Relaxed surfaces of YMgAu2 (Fm-3m)

Miller indices refer to the conventional cell with roughly a = 6.8 Å. A slab's termination, or an adsorbate's site, needn't be the most stable one. Unless it was free, the lattice is the bulk crystal's, which may come from another functional.

A (110) slab (12 Au, 6 Mg and 6 Y atoms), relaxed in r2SCAN:
24
Lattice="4.877 0 0 0 6.8971 0 0 0 27.4924" pbc="T T F"
Y 0 0 7.571
Mg 0 3.449 7.738
Au 2.438 1.758 7.777
Au 2.438 5.139 7.777
Au 0 1.647 10.001
Au 0 5.25 10.001
Mg 2.438 0 10.066
Y 2.438 3.449 10.141
Y 0 0 12.484
Mg 0 3.449 12.522
Au 2.438 1.738 12.571
Au 2.438 5.159 12.571
Au 0 1.71 14.921
Au 0 5.187 14.921
Mg 2.438 0 14.971
Y 2.438 3.449 15.009
Y 0 0 17.351
Mg 0 3.449 17.426
Au 2.438 1.801 17.492
Au 2.438 5.096 17.492
Au 0 1.691 19.715
Au 0 5.207 19.715
Mg 2.438 0 19.754
Y 2.438 3.449 19.922

A (111) slab (8 Au, 4 Mg and 4 Y atoms), relaxed in r2SCAN with the first 6 atoms held:
16
Lattice="4.877 0 0 -2.4385 4.2236 0 0 0 30.2326" pbc="T T F"
Au 0 0 12.628
Y 0 2.816 13.623
Au 2.438 1.408 14.619
Mg 0 0 15.614
Au 0 2.816 16.61
Y 2.438 1.408 17.605
Mg 0 2.816 7.842
Au 2.438 1.408 8.643
Y 0 0 9.646
Au 0 2.816 10.701
Mg 2.438 1.408 11.621
Au 0 0 18.711
Mg 0 2.816 19.486
Au 2.438 1.408 20.577
Y 0 0 21.645
Au 0 2.816 22.177

A (331) slab (28 Au, 14 Mg and 14 Y atoms), relaxed in r2SCAN:
56
Lattice="4.877 0 0 0 21.2582 0 0 0 26.3761" pbc="T T F"
Mg 0 3.189 7.823
Au 2.438 1.619 8.185
Y 0 21.141 8.44
Au 0 8.453 8.525
Au 0 11.924 8.526
Y 2.438 10.322 8.615
Mg 2.438 7.019 9.045
Au 2.438 19.49 9.044
Au 0 5.512 9.38
Mg 0 17.86 9.45
Au 2.438 16.303 9.812
Y 2.438 3.851 10.015
Y 0 14.514 10.001
Au 2.438 12.776 10.306
Au 0 2.07 10.428
Mg 2.438 0.489 10.827
Mg 0 11.214 11.068
Au 0 20.122 11.208
Y 0 7.827 11.349
Au 2.438 9.515 11.354
Y 2.438 18.423 11.759
Au 2.438 6.183 11.877
Au 0 16.67 12.17
Mg 0 4.496 12.302
Mg 2.438 15.099 12.396
Au 2.438 2.767 12.751
Au 0 13.6 12.811
Y 0 1.119 13.188
Y 2.438 11.748 13.188
Au 0 9.896 13.565
Au 2.438 20.729 13.625
Mg 2.438 8.396 13.981
Mg 0 19 14.074
Au 0 6.826 14.206
Au 2.438 17.313 14.499
Y 2.438 5.073 14.618
Au 2.438 13.981 15.023
Y 0 15.669 15.027
Au 0 3.374 15.168
Mg 0 12.282 15.308
Mg 2.438 1.748 15.549
Au 0 0.168 15.948
Au 2.438 10.72 16.07
Y 0 8.982 16.375
Y 2.438 19.645 16.361
Au 2.438 7.193 16.564
Mg 0 5.636 16.926
Au 0 17.984 16.996
Au 2.438 4.006 17.332
Mg 2.438 16.477 17.331
Y 2.438 13.174 17.761
Y 0 2.355 17.936
Au 0 11.572 17.85
Au 0 15.043 17.851
Au 2.438 0.619 18.191
Mg 0 20.307 18.553
